Relaxed structures from a DFT study of the reaction N-H* + N-AlMe(OiPr)* → (N)2Al(OiPr)* + CH4 (later ligand exchange; following N-H* + AlMe2(OiPr) → N-AlMe(OiPr)* + CH4; the grafted Al is bonded to one N and one NH2 of the surface) on AlN(10-10), with one NH2 on each top Al and one H on each top N

They can include metastable forms and reference structures, such as a clean host or a free molecule. Learned potentials proposed many of the starting structures, and made any amorphous part.

A slab (Al48H36N60), relaxed in r2SCAN+rVV10 with the first 72 atoms held:
144
Lattice="10.556 0 0 -4.6852 8.7729 0 0 0 30" pbc="T T F"
H 1.182 0.505 6
H 3.919 1.971 6
H 6.657 3.428 6
H -1.161 4.895 6
H 1.577 6.352 6
H 4.315 7.818 6
H 2.739 0.37 6.476
H 5.476 1.83 6.475
H 8.215 3.294 6.476
H 0.396 4.754 6.475
H 3.135 6.218 6.476
H 5.872 7.679 6.476
N 1.778 0.233 6.77
N 4.515 1.695 6.77
N 7.253 3.156 6.771
N -0.566 4.62 6.77
N 2.173 6.081 6.771
N 4.91 7.544 6.77
H 8.093 1.277 7.665
H 0.274 2.738 7.665
H 3.012 4.201 7.665
H 5.75 5.662 7.665
H -2.068 7.125 7.665
H 0.67 8.586 7.665
Al 1.391 0.721 8.49
Al 4.128 2.183 8.49
Al 6.866 3.645 8.49
Al -0.952 5.107 8.49
Al 1.786 6.569 8.49
Al 4.524 8.031 8.49
N 8.298 0.921 8.607
N 0.48 2.384 8.607
N 3.218 3.846 8.607
N 5.956 5.308 8.607
N -1.863 6.77 8.607
N 0.875 8.232 8.607
N 3.023 0.95 9.423
N 5.761 2.412 9.423
N -2.057 3.875 9.423
N 0.681 5.337 9.423
N 3.418 6.799 9.423
N -4.4 8.261 9.423
Al 6.633 0.752 9.457
Al 9.371 2.214 9.457
Al 1.553 3.676 9.457
Al 4.29 5.138 9.457
Al 7.028 6.6 9.457
Al -0.79 8.062 9.457
Al 0.003 0.001 11.213
N 6.924 0.212 11.232
Al 2.741 1.463 11.213
N -0.894 1.674 11.232
Al 5.479 2.925 11.213
N 1.843 3.136 11.232
Al -2.339 4.387 11.213
N 4.581 4.598 11.232
Al 0.398 5.849 11.213
N -3.237 6.06 11.232
Al 3.136 7.311 11.213
N -0.499 7.522 11.232
Al 5.278 0.001 12.131
N 1.648 0.213 12.116
Al 8.016 1.463 12.131
N 4.386 1.676 12.116
Al 0.198 2.925 12.131
N 7.124 3.138 12.116
Al 2.936 4.387 12.131
N -0.694 4.6 12.116
Al 5.673 5.849 12.131
N 2.043 6.062 12.116
Al -2.145 7.311 12.131
N 4.781 7.524 12.116
Al 1.369 0.732 13.905
N 8.295 0.944 13.92
Al 4.107 2.194 13.905
N 0.477 2.406 13.92
Al 6.845 3.656 13.906
N 3.215 3.869 13.92
Al -0.974 5.118 13.905
N 5.953 5.331 13.919
Al 1.764 6.58 13.905
N -1.866 6.793 13.919
Al 4.502 8.042 13.905
N 0.872 8.255 13.919
Al 6.65 0.732 14.822
N 3.015 0.943 14.804
Al -1.168 2.194 14.822
N 5.753 2.405 14.805
Al 1.569 3.656 14.822
N -2.065 3.867 14.805
Al 4.308 5.118 14.822
N 0.672 5.329 14.804
Al -3.511 6.58 14.822
N 3.41 6.791 14.804
Al -0.773 8.043 14.822
N -4.408 8.253 14.803
Al 10.541 0.022 16.578
N 6.931 0.219 16.612
Al 2.724 1.484 16.579
N -0.887 1.682 16.611
Al 5.461 2.945 16.58
N 1.851 3.144 16.612
Al 8.2 4.407 16.58
N 4.59 4.606 16.612
Al 0.381 5.869 16.579
N -3.228 6.067 16.611
Al 3.119 7.332 16.579
N -0.49 7.529 16.611
N 1.651 0.191 17.425
N 4.388 1.652 17.429
N 7.126 3.115 17.429
N -0.691 4.577 17.43
N 2.046 6.04 17.428
N 4.785 7.502 17.427
Al 8.036 1.452 17.544
Al 0.218 2.913 17.546
Al 2.956 4.377 17.543
Al 5.694 5.839 17.544
Al -2.125 7.302 17.542
Al 0.614 8.762 17.545
H 1.444 0.544 18.368
H 4.181 2.005 18.372
H 6.919 3.473 18.37
H -0.898 4.935 18.372
H 1.84 6.399 18.369
H 4.58 7.858 18.369
N 8.419 0.964 19.265
N 0.608 2.418 19.263
N 3.332 3.895 19.268
N 6.083 5.347 19.262
N -1.74 6.82 19.263
N 1.006 8.265 19.262
H 9.381 1.097 19.56
H 1.569 2.565 19.557
H 4.294 4.026 19.564
H 7.044 5.489 19.558
H -0.779 6.948 19.559
H 1.966 8.409 19.557
H 7.824 1.243 20.033
H 0.011 2.679 20.036
H 2.737 4.189 20.032
H 5.486 5.614 20.034
H -2.337 7.091 20.033
H 0.407 8.532 20.032

A slab (Al49C4H45N60O), relaxed in r2SCAN+rVV10 with the first 72 atoms held:
159
Lattice="10.556 0 0 -4.6852 8.7729 0 0 0 30" pbc="T T F"
H 1.182 0.505 6
H 3.919 1.971 6
H 6.657 3.428 6
H -1.161 4.895 6
H 1.577 6.352 6
H 4.315 7.818 6
H 2.739 0.37 6.476
H 5.476 1.83 6.475
H 8.215 3.294 6.476
H 0.396 4.754 6.476
H 3.135 6.218 6.476
H 5.872 7.679 6.476
N 1.778 0.233 6.77
N 4.515 1.695 6.77
N 7.253 3.156 6.771
N -0.566 4.62 6.77
N 2.173 6.081 6.771
N 4.91 7.544 6.77
H 8.093 1.277 7.665
H 0.274 2.738 7.665
H 3.012 4.201 7.665
H 5.75 5.662 7.665
H -2.068 7.125 7.665
H 0.67 8.586 7.665
Al 1.391 0.721 8.49
Al 4.128 2.183 8.49
Al 6.866 3.645 8.49
Al -0.952 5.107 8.49
Al 1.786 6.569 8.49
Al 4.524 8.031 8.49
N 8.298 0.921 8.607
N 0.48 2.384 8.607
N 3.218 3.846 8.607
N 5.956 5.308 8.607
N -1.863 6.77 8.607
N 0.875 8.232 8.607
N 3.023 0.95 9.423
N 5.761 2.412 9.423
N -2.057 3.875 9.423
N 0.681 5.337 9.423
N 3.418 6.799 9.423
N -4.4 8.261 9.423
Al 6.633 0.752 9.457
Al 9.371 2.214 9.457
Al 1.553 3.676 9.457
Al 4.29 5.138 9.457
Al 7.028 6.6 9.457
Al -0.79 8.062 9.457
Al 0.003 0.001 11.213
N 6.924 0.212 11.232
Al 2.741 1.463 11.213
N -0.894 1.674 11.232
Al 5.479 2.925 11.213
N 1.843 3.136 11.232
Al -2.339 4.387 11.213
N 4.581 4.598 11.232
Al 0.398 5.849 11.213
N -3.237 6.06 11.232
Al 3.136 7.311 11.213
N -0.499 7.522 11.232
Al 5.278 0.001 12.131
N 1.648 0.213 12.116
Al 8.016 1.463 12.131
N 4.386 1.676 12.116
Al 0.198 2.925 12.131
N 7.124 3.138 12.116
Al 2.936 4.387 12.131
N -0.694 4.6 12.116
Al 5.673 5.849 12.131
N 2.043 6.062 12.116
Al -2.145 7.311 12.131
N 4.781 7.524 12.116
Al 1.377 0.735 13.909
N 8.294 0.945 13.92
Al 4.108 2.193 13.911
N 0.476 2.405 13.917
Al 6.842 3.653 13.91
N 3.213 3.866 13.919
Al -0.975 5.117 13.907
N 5.953 5.329 13.916
Al 1.765 6.579 13.902
N -1.867 6.793 13.921
Al 4.505 8.044 13.904
N 0.869 8.253 13.918
Al 6.643 0.736 14.817
N 3.02 0.948 14.823
Al -1.169 2.198 14.818
N 5.748 2.406 14.817
Al 1.568 3.648 14.818
N 8.486 3.868 14.807
Al 4.312 5.112 14.816
N 0.675 5.327 14.8
Al -3.514 6.578 14.819
N 3.414 6.788 14.793
Al -0.776 8.046 14.822
N -4.4 8.256 14.798
Al -0.004 0.032 16.565
N 6.917 0.222 16.601
Al 2.777 1.483 16.621
N -0.877 1.687 16.606
Al 5.452 2.907 16.617
N 1.851 3.125 16.61
Al 8.19 4.406 16.587
N 4.593 4.587 16.605
Al 0.382 5.878 16.571
N 7.303 6.059 16.61
Al 3.116 7.341 16.561
N -0.506 7.534 16.612
N 1.661 0.192 17.433
N 7.137 3.109 17.436
N -0.691 4.59 17.41
N 2.063 6.029 17.401
N 4.784 7.528 17.39
Al 8.042 1.434 17.522
Al 0.208 2.935 17.536
Al 2.949 4.374 17.482
Al 5.653 5.857 17.533
Al -2.137 7.273 17.533
Al 0.6 8.768 17.54
N 4.392 1.673 17.567
H -0.877 4.993 18.342
H 1.849 6.437 18.323
H 4.542 7.882 18.328
H 1.491 0.459 18.404
H 6.954 3.316 18.425
N 8.374 0.844 19.226
N -1.898 6.641 19.233
N 0.934 8.154 19.219
N 0.446 2.718 19.334
N 3.225 3.831 19.26
N 5.672 5.554 19.321
Al 4.193 2.142 19.418
H 9.246 1.203 19.604
H -2.706 6.119 19.563
H 2.304 3.733 19.696
H 3.767 4.562 19.725
H 1.789 8.322 19.728
H 0.936 1.998 19.846
H 5.863 4.669 19.775
H 0.318 7.571 19.762
H 7.658 1.067 19.906
H -0.208 3.158 19.969
H 5.72 6.307 19.993
H -1.602 7.232 19.997
O 5.747 2.664 20.073
H 2.378 0.355 20.239
C 3.1 1.056 20.668
H 8.237 2.942 20.775
H 3.758 0.449 21.299
H 2.533 1.704 21.347
H 7.429 4.406 21.348
C 6.194 2.629 21.417
C 7.543 3.333 21.52
H 6.323 1.576 21.721
H 5.045 4.328 22.086
H 4.233 2.774 22.347
C 5.196 3.282 22.368
H 7.979 3.193 22.512
H 5.57 3.258 23.394

A slab (Al49C4H45N60O), relaxed in r2SCAN+rVV10 with the first 72 atoms held:
159
Lattice="10.556 0 0 -4.6852 8.7729 0 0 0 30" pbc="T T F"
H 1.182 0.505 6
H 3.919 1.971 6
H 6.657 3.428 6
H -1.161 4.895 6
H 1.577 6.352 6
H 4.315 7.818 6
H 2.739 0.37 6.476
H 5.476 1.83 6.475
H 8.215 3.294 6.476
H 0.396 4.754 6.476
H 3.135 6.218 6.476
H 5.872 7.679 6.476
N 1.778 0.233 6.77
N 4.515 1.695 6.77
N 7.253 3.156 6.771
N -0.566 4.62 6.77
N 2.173 6.081 6.771
N 4.91 7.544 6.77
H 8.093 1.277 7.665
H 0.274 2.738 7.665
H 3.012 4.201 7.665
H 5.75 5.662 7.665
H -2.068 7.125 7.665
H 0.67 8.586 7.665
Al 1.391 0.721 8.49
Al 4.128 2.183 8.49
Al 6.866 3.645 8.49
Al -0.952 5.107 8.49
Al 1.786 6.569 8.49
Al 4.524 8.031 8.49
N 8.298 0.921 8.607
N 0.48 2.384 8.607
N 3.218 3.846 8.607
N 5.956 5.308 8.607
N -1.863 6.77 8.607
N 0.875 8.232 8.607
N 3.023 0.95 9.423
N 5.761 2.412 9.423
N -2.057 3.875 9.423
N 0.681 5.337 9.423
N 3.418 6.799 9.423
N -4.4 8.261 9.423
Al 6.633 0.752 9.457
Al 9.371 2.214 9.457
Al 1.553 3.676 9.457
Al 4.29 5.138 9.457
Al 7.028 6.6 9.457
Al -0.79 8.062 9.457
Al 0.003 0.001 11.213
N 6.924 0.212 11.232
Al 2.741 1.463 11.213
N -0.894 1.674 11.232
Al 5.479 2.925 11.213
N 1.843 3.136 11.232
Al -2.339 4.387 11.213
N 4.581 4.598 11.232
Al 0.398 5.849 11.213
N -3.237 6.06 11.232
Al 3.136 7.311 11.213
N -0.499 7.522 11.232
Al 5.278 0.001 12.131
N 1.648 0.213 12.116
Al 8.016 1.463 12.131
N 4.386 1.676 12.116
Al 0.198 2.925 12.131
N 7.124 3.138 12.116
Al 2.936 4.387 12.131
N -0.694 4.6 12.116
Al 5.673 5.849 12.131
N 2.043 6.062 12.116
Al -2.145 7.311 12.131
N 4.781 7.524 12.116
Al 1.377 0.735 13.907
N 8.293 0.944 13.921
Al 4.11 2.193 13.911
N 0.476 2.405 13.916
Al 6.841 3.653 13.91
N 3.213 3.865 13.919
Al -0.975 5.117 13.907
N 5.953 5.328 13.916
Al 1.765 6.58 13.901
N -1.866 6.793 13.921
Al 4.505 8.043 13.903
N 0.87 8.254 13.92
Al 6.644 0.735 14.821
N 3.02 0.948 14.823
Al -1.17 2.198 14.817
N 5.749 2.405 14.821
Al 1.567 3.649 14.816
N 8.486 3.867 14.807
Al 4.312 5.112 14.815
N 0.675 5.327 14.8
Al 7.042 6.577 14.819
N 3.412 6.787 14.791
Al -0.776 8.046 14.823
N -4.398 8.257 14.792
Al -0.007 0.029 16.559
N 6.913 0.221 16.61
Al 2.771 1.484 16.617
N -0.878 1.689 16.605
Al 5.455 2.905 16.621
N 1.847 3.128 16.61
Al 8.189 4.402 16.586
N 4.592 4.582 16.604
Al 0.383 5.881 16.569
N 7.305 6.054 16.61
Al 3.119 7.341 16.56
N -0.504 7.534 16.615
N 1.658 0.192 17.431
N 7.144 3.101 17.446
N -0.692 4.596 17.406
N 2.058 6.038 17.409
N 4.791 7.513 17.368
Al 5.276 0.002 17.547
Al 8.048 1.421 17.535
Al 0.201 2.938 17.532
Al 2.945 4.381 17.475
Al 5.653 5.852 17.531
Al -2.139 7.273 17.534
N 4.382 1.68 17.569
H -0.879 4.992 18.339
H 1.889 6.441 18.343
H 4.566 7.927 18.293
H 1.483 0.459 18.401
H 6.951 3.311 18.432
N 8.465 0.754 19.182
N -1.915 6.634 19.238
N 0.882 8.116 19.233
N 0.409 2.752 19.338
N 3.193 3.845 19.26
N 5.663 5.53 19.318
Al 4.133 2.158 19.408
H -2.711 6.079 19.542
H 0.232 7.425 19.591
H 9.173 1.235 19.719
H 2.263 3.742 19.678
H 3.729 4.576 19.733
H 7.768 0.376 19.805
H 5.845 4.644 19.771
H 0.808 1.994 19.872
H -0.197 3.281 19.953
H 5.719 6.281 19.992
H -1.676 7.245 20.007
H 1.152 8.707 20.007
O 5.705 2.595 20.062
H 2.295 0.386 20.228
H 8.197 2.898 20.627
C 3.045 1.058 20.654
H 3.69 0.422 21.271
H 7.42 4.34 21.305
H 2.508 1.714 21.35
C 6.215 2.542 21.38
C 7.557 3.263 21.43
H 6.385 1.487 21.659
H 5.054 4.197 22.129
H 4.302 2.617 22.413
H 8.056 3.093 22.386
C 5.251 3.153 22.39
H 5.678 3.13 23.395

A slab (Al49C4H45N60O), relaxed in r2SCAN+rVV10 with the first 72 atoms held:
159
Lattice="10.556 0 0 -4.6852 8.7729 0 0 0 30" pbc="T T F"
H 1.182 0.505 6
H 3.92 1.971 6
H 6.657 3.428 6
H -1.161 4.895 6
H 1.577 6.352 6
H 4.315 7.818 6
H 2.739 0.37 6.476
H 5.476 1.83 6.475
H 8.215 3.294 6.476
H 0.396 4.754 6.476
H 3.135 6.218 6.476
H 5.872 7.679 6.476
N 1.778 0.233 6.77
N 4.515 1.695 6.77
N 7.253 3.156 6.77
N -0.566 4.62 6.77
N 2.173 6.081 6.771
N 4.91 7.544 6.77
H 8.093 1.277 7.665
H 0.274 2.738 7.665
H 3.012 4.201 7.665
H 5.75 5.662 7.665
H -2.068 7.125 7.665
H 0.67 8.586 7.665
Al 1.391 0.721 8.49
Al 4.128 2.183 8.49
Al 6.866 3.645 8.49
Al -0.952 5.107 8.49
Al 1.786 6.569 8.49
Al 4.524 8.031 8.49
N 8.298 0.921 8.608
N 0.48 2.384 8.607
N 3.218 3.846 8.607
N 5.956 5.308 8.607
N -1.863 6.77 8.607
N 0.875 8.232 8.607
N 3.023 0.95 9.423
N 5.761 2.412 9.423
N -2.057 3.875 9.423
N 0.681 5.337 9.423
N 3.418 6.799 9.423
N -4.4 8.261 9.423
Al 6.633 0.752 9.457
Al 9.371 2.214 9.457
Al 1.553 3.676 9.457
Al 4.29 5.138 9.457
Al 7.028 6.6 9.457
Al -0.79 8.062 9.457
Al 0.003 0.001 11.213
N 6.924 0.212 11.232
Al 2.741 1.463 11.213
N -0.894 1.674 11.232
Al 5.479 2.925 11.213
N 1.844 3.136 11.232
Al -2.339 4.387 11.213
N 4.581 4.598 11.232
Al 0.398 5.849 11.213
N -3.237 6.06 11.232
Al 3.136 7.311 11.213
N -0.499 7.522 11.232
Al 5.278 0.001 12.131
N 1.648 0.214 12.116
Al 8.016 1.463 12.131
N 4.386 1.676 12.116
Al 0.198 2.925 12.131
N 7.124 3.138 12.116
Al 2.936 4.387 12.131
N -0.694 4.6 12.116
Al 5.673 5.849 12.131
N 2.043 6.062 12.116
Al -2.145 7.311 12.131
N 4.781 7.524 12.116
Al 1.378 0.736 13.91
N 8.293 0.945 13.922
Al 4.108 2.193 13.912
N 0.477 2.406 13.917
Al 6.841 3.653 13.91
N 3.214 3.866 13.92
Al -0.975 5.117 13.907
N 5.952 5.329 13.915
Al 1.765 6.579 13.902
N -1.866 6.794 13.921
Al 4.505 8.044 13.904
N 0.869 8.254 13.919
Al 6.642 0.735 14.819
N 3.019 0.948 14.827
Al -1.169 2.198 14.818
N 5.748 2.406 14.819
Al 1.569 3.649 14.819
N 8.485 3.867 14.804
Al 4.312 5.113 14.816
N 0.676 5.327 14.799
Al -3.514 6.579 14.816
N 3.413 6.788 14.795
Al -0.776 8.047 14.823
N -4.4 8.257 14.797
Al -0.002 0.032 16.566
N 6.915 0.22 16.605
Al 2.776 1.48 16.628
N -0.875 1.686 16.605
Al 5.453 2.911 16.617
N 1.854 3.124 16.611
Al 8.19 4.408 16.583
N 4.592 4.591 16.608
Al 0.381 5.878 16.57
N 7.301 6.061 16.604
Al 3.114 7.342 16.562
N -0.502 7.538 16.614
N 1.662 0.184 17.443
N 7.137 3.112 17.436
N -0.687 4.583 17.395
N 2.058 6.036 17.409
N 4.781 7.532 17.387
Al 8.043 1.436 17.522
Al 0.209 2.934 17.533
Al 2.945 4.381 17.48
Al 5.656 5.865 17.531
Al -2.131 7.262 17.533
Al 5.285 0.002 17.55
N 4.39 1.681 17.576
H -0.913 4.993 18.317
H 1.821 6.41 18.341
H 4.545 7.882 18.327
H 1.499 0.447 18.416
H 6.96 3.321 18.426
N 8.387 0.861 19.23
N -1.844 6.605 19.203
N 0.996 8.147 19.227
N 0.46 2.717 19.331
N 3.231 3.858 19.265
N 5.671 5.603 19.325
Al 4.21 2.19 19.416
H 9.269 1.209 19.593
H 1.937 8.31 19.566
H 2.313 3.764 19.707
H 3.777 4.599 19.714
H -2.631 6.267 19.74
H 0.937 1.984 19.836
H 5.923 4.743 19.794
H -1.093 6.882 19.816
H 7.677 1.111 19.909
H -0.193 3.156 19.967
H 5.69 6.375 19.977
H 0.372 8.234 20.015
O 5.77 2.697 20.073
H 2.622 0.201 20.237
C 3.181 1.039 20.664
H 8.248 2.865 20.931
H 2.473 1.637 21.249
H 7.473 4.403 21.327
H 3.852 0.588 21.407
C 6.149 2.696 21.439
C 7.521 3.343 21.589
H 6.219 1.651 21.788
H 5.054 4.471 22.006
H 4.145 2.968 22.243
C 5.133 3.424 22.314
H 7.877 3.263 22.619
H 5.44 3.402 23.363

A slab (Al49C4H45N60O), relaxed in r2SCAN+rVV10 with the first 72 atoms held:
159
Lattice="10.556 0 0 -4.6852 8.7729 0 0 0 30" pbc="T T F"
H 1.182 0.505 6
H 3.919 1.971 6
H 6.657 3.428 6
H -1.161 4.895 6
H 1.577 6.352 6
H 4.315 7.818 6
H 2.739 0.37 6.476
H 5.476 1.83 6.475
H 8.215 3.294 6.476
H 0.396 4.754 6.476
H 3.135 6.218 6.476
H 5.872 7.679 6.476
N 1.778 0.233 6.77
N 4.515 1.695 6.77
N 7.253 3.156 6.771
N -0.566 4.62 6.77
N 2.173 6.081 6.771
N 4.91 7.544 6.77
H 8.093 1.277 7.665
H 0.274 2.738 7.665
H 3.012 4.201 7.665
H 5.75 5.662 7.665
H -2.068 7.125 7.665
H 0.67 8.586 7.665
Al 1.391 0.721 8.49
Al 4.128 2.183 8.49
Al 6.866 3.645 8.49
Al -0.952 5.107 8.49
Al 1.786 6.569 8.49
Al 4.524 8.031 8.49
N 8.298 0.921 8.607
N 0.48 2.384 8.607
N 3.218 3.846 8.607
N 5.956 5.308 8.607
N -1.863 6.77 8.607
N 0.875 8.232 8.607
N 3.023 0.95 9.423
N 5.761 2.412 9.423
N -2.057 3.875 9.423
N 0.681 5.337 9.423
N 3.418 6.799 9.423
N -4.4 8.261 9.423
Al 6.633 0.752 9.457
Al 9.371 2.214 9.457
Al 1.553 3.676 9.457
Al 4.29 5.138 9.457
Al 7.028 6.6 9.457
Al -0.79 8.062 9.457
Al 0.003 0.001 11.213
N 6.924 0.212 11.232
Al 2.741 1.463 11.213
N -0.894 1.674 11.232
Al 5.479 2.925 11.213
N 1.843 3.136 11.232
Al -2.339 4.387 11.213
N 4.581 4.598 11.232
Al 0.398 5.849 11.213
N -3.237 6.06 11.232
Al 3.136 7.311 11.213
N -0.499 7.522 11.232
Al 5.278 0.001 12.131
N 1.648 0.213 12.116
Al 8.016 1.463 12.131
N 4.386 1.676 12.116
Al 0.198 2.925 12.131
N 7.124 3.138 12.116
Al 2.936 4.387 12.131
N -0.694 4.6 12.116
Al 5.673 5.849 12.131
N 2.043 6.062 12.116
Al -2.145 7.311 12.131
N 4.781 7.524 12.116
Al 1.378 0.736 13.909
N 8.293 0.945 13.921
Al 4.108 2.193 13.912
N 0.477 2.406 13.917
Al 6.841 3.653 13.909
N 3.214 3.866 13.919
Al -0.975 5.117 13.907
N 5.952 5.329 13.915
Al 1.765 6.579 13.902
N -1.866 6.794 13.921
Al 4.505 8.044 13.904
N 0.869 8.254 13.919
Al 6.642 0.735 14.819
N 3.019 0.948 14.827
Al -1.169 2.198 14.818
N 5.748 2.406 14.819
Al 1.569 3.649 14.818
N 8.485 3.867 14.804
Al 4.312 5.113 14.815
N 0.676 5.327 14.798
Al -3.514 6.579 14.816
N 3.413 6.788 14.794
Al -0.776 8.047 14.823
N -4.4 8.257 14.797
Al -0.002 0.033 16.565
N 6.915 0.221 16.605
Al 2.776 1.48 16.627
N -0.875 1.686 16.605
Al 5.453 2.911 16.616
N 1.855 3.124 16.61
Al 8.19 4.407 16.584
N 4.592 4.591 16.608
Al 0.381 5.878 16.57
N 7.301 6.061 16.605
Al 3.114 7.342 16.561
N -0.502 7.538 16.614
N 1.662 0.184 17.442
N 7.137 3.111 17.435
N -0.687 4.582 17.395
N 2.058 6.036 17.408
N 4.781 7.533 17.385
Al 5.285 0.002 17.55
Al 8.043 1.436 17.523
Al 0.21 2.934 17.533
Al 2.946 4.381 17.479
Al 5.655 5.865 17.53
Al -2.131 7.263 17.533
N 4.39 1.681 17.575
H -0.912 4.993 18.318
H 1.822 6.412 18.339
H 4.545 7.883 18.325
H 1.497 0.447 18.414
H 6.956 3.32 18.425
N 8.393 0.86 19.229
N -1.849 6.604 19.203
N 0.998 8.149 19.225
N 0.466 2.713 19.329
N 3.23 3.858 19.264
N 5.668 5.605 19.325
Al 4.21 2.19 19.415
H 9.279 1.202 19.588
H 1.939 8.312 19.566
H 2.311 3.763 19.705
H 3.775 4.599 19.714
H -2.64 6.256 19.729
H 0.956 1.985 19.829
H 5.914 4.744 19.795
H -1.109 6.883 19.827
H 7.692 1.103 19.917
H -0.187 3.142 19.972
H 5.688 6.377 19.976
H 0.373 8.222 20.014
O 5.77 2.704 20.065
H 2.622 0.202 20.236
C 3.185 1.037 20.664
H 8.251 2.95 20.821
H 2.481 1.635 21.255
H 7.454 4.439 21.342
H 3.859 0.582 21.402
C 6.188 2.686 21.419
C 7.546 3.368 21.541
H 6.296 1.635 21.743
H 5.054 4.414 22.044
H 4.206 2.879 22.296
C 5.179 3.368 22.338
H 7.955 3.244 22.546
H 5.524 3.346 23.374

A slab (Al49C3H41N60O), relaxed in r2SCAN+rVV10 with the first 72 atoms held:
154
Lattice="10.556 0 0 -4.6852 8.7729 0 0 0 30" pbc="T T F"
H 1.182 0.505 6
H 3.919 1.971 6
H 6.657 3.428 6
H -1.161 4.895 6
H 1.577 6.352 6
H 4.315 7.818 6
H 2.739 0.37 6.476
H 5.476 1.83 6.475
H 8.215 3.294 6.476
H 0.396 4.754 6.476
H 3.135 6.218 6.476
H 5.872 7.679 6.476
N 1.778 0.233 6.77
N 4.515 1.695 6.77
N 7.253 3.156 6.771
N -0.566 4.62 6.77
N 2.173 6.081 6.771
N 4.91 7.544 6.77
H 8.093 1.277 7.665
H 0.274 2.738 7.665
H 3.012 4.201 7.665
H 5.75 5.662 7.665
H -2.068 7.125 7.665
H 0.67 8.586 7.665
Al 1.391 0.721 8.49
Al 4.128 2.183 8.49
Al 6.866 3.645 8.49
Al -0.952 5.107 8.49
Al 1.786 6.569 8.49
Al 4.524 8.031 8.49
N 8.298 0.921 8.607
N 0.48 2.384 8.607
N 3.218 3.846 8.607
N 5.956 5.308 8.607
N -1.863 6.77 8.607
N 0.875 8.232 8.607
N 3.023 0.95 9.423
N 5.761 2.412 9.423
N -2.057 3.875 9.423
N 0.681 5.337 9.423
N 3.418 6.799 9.423
N -4.4 8.261 9.423
Al 6.633 0.752 9.457
Al 9.371 2.214 9.457
Al 1.553 3.676 9.457
Al 4.29 5.138 9.457
Al 7.028 6.6 9.457
Al -0.79 8.062 9.457
Al 0.003 0.001 11.213
N 6.924 0.212 11.232
Al 2.741 1.463 11.213
N -0.894 1.674 11.232
Al 5.479 2.925 11.213
N 1.843 3.136 11.232
Al -2.339 4.387 11.213
N 4.581 4.598 11.232
Al 0.398 5.849 11.213
N -3.237 6.06 11.232
Al 3.136 7.311 11.213
N -0.499 7.522 11.232
Al 5.278 0.001 12.131
N 1.648 0.213 12.116
Al 8.016 1.463 12.131
N 4.386 1.676 12.116
Al 0.198 2.925 12.131
N 7.124 3.138 12.116
Al 2.936 4.387 12.131
N -0.694 4.6 12.116
Al 5.673 5.849 12.131
N 2.043 6.062 12.116
Al -2.145 7.311 12.131
N 4.781 7.524 12.116
Al 1.371 0.735 13.901
N 8.289 0.938 13.926
Al 4.112 2.191 13.903
N 0.472 2.408 13.92
Al 6.853 3.664 13.895
N 3.213 3.865 13.922
Al -0.968 5.12 13.912
N 5.949 5.334 13.919
Al 1.761 6.582 13.905
N -1.867 6.79 13.923
Al 4.502 8.041 13.91
N 0.865 8.252 13.92
Al 6.639 0.721 14.831
N 3.013 0.94 14.796
Al 9.379 2.196 14.816
N 5.774 2.408 14.77
Al 1.566 3.655 14.823
N -2.065 3.873 14.808
Al 4.301 5.122 14.817
N 0.681 5.334 14.819
Al -3.513 6.58 14.827
N 3.4 6.79 14.81
Al -0.777 8.038 14.828
N -4.4 8.257 14.797
Al 5.481 2.958 16.528
Al 0.001 0.034 16.564
N 6.884 0.182 16.638
Al 2.759 1.505 16.571
N 9.654 1.676 16.604
N 1.824 3.138 16.616
Al -2.358 4.418 16.588
N 4.588 4.608 16.604
Al 0.399 5.862 16.603
N 7.302 6.064 16.622
Al 3.113 7.319 16.592
N -0.496 7.51 16.622
N 1.676 0.206 17.428
N 4.404 1.751 17.362
N 7.141 3.112 17.425
N -0.687 4.585 17.431
N 4.787 7.542 17.382
Al 5.197 0.046 17.544
Al 8.018 1.415 17.531
Al 0.173 2.914 17.526
Al 5.642 5.874 17.542
N 2.083 5.99 17.502
Al 2.994 4.29 17.551
Al -2.13 7.277 17.562
H 4.564 7.921 18.317
H 1.543 0.493 18.399
H 6.94 3.359 18.402
H -0.921 4.998 18.351
H 1.919 6.33 18.453
N 8.261 0.745 19.22
Al 4.512 1.977 19.241
N -1.911 6.615 19.247
N 0.383 2.535 19.321
N 3.163 3.426 19.278
N 5.538 5.593 19.322
N 4.898 0.187 19.352
H 2.202 3.095 19.498
H 7.383 0.427 19.621
H 0.214 1.607 19.687
H -2.721 6.189 19.685
H 5.693 4.731 19.832
H 8.705 1.322 19.921
H -1.424 7.199 19.914
H -0.045 3.181 19.975
H 3.452 4.07 20.011
H 5.49 6.374 19.96
H 0.491 8.408 20.149
O 5.678 2.887 20.187
H 8.191 3.408 20.634
H 6.715 1.471 21.266
C 6.365 2.51 21.357
C 7.573 3.418 21.536
H 7.25 4.449 21.704
H 4.574 1.92 22.418
H 8.185 3.105 22.385
C 5.428 2.588 22.556
H 5.052 3.608 22.671
H 5.938 2.301 23.479
